Relaxed crystal structures

Li2CdSnS4 (I-42m), relaxed in r2SCAN:
{"group": "I-42m", "cell": {"a": 5.665, "c": 11.333}, "sites": [["Sn", "2a", 0, 0, 0], ["Cd", "2b", 0, 0, 0.5], ["Li", "4d", 0, 0.5, 0.25], ["S", "8i", 0.2387, 0.2387, 0.1293]]}

Li2BeTiS4 (I-4), relaxed in r2SCAN:
{"group": "I-4", "cell": {"a": 5.511, "c": 10.105}, "sites": [["Ti", "2a", 0, 0, 0], ["Li", "2b", 0, 0, 0.5], ["Be", "2c", 0, 0.5, 0.25], ["Li", "2d", 0, 0.5, 0.75], ["S", "8g", 0.2104, 0.2624, 0.13]]}

Li2BeSnS4 (I-4), relaxed in r2SCAN:
{"group": "I-4", "cell": {"a": 5.566, "c": 10.202}, "sites": [["Sn", "2a", 0, 0, 0], ["Li", "2b", 0, 0, 0.5], ["Be", "2c", 0, 0.5, 0.25], ["Li", "2d", 0, 0.5, 0.75], ["S", "8g", 0.2252, 0.2723, 0.1365]]}

Li3BS3 (R3m), relaxed in r2SCAN:
{"group": "R3m", "cell": {"a": 10.313, "c": 4.064}, "sites": [["B", "3a", 0, 0, 0], ["S", "9b", 0.1023, -0.1023, -0.0078], ["Li", "9b", 0.1798, -0.1798, 0.5046]]}
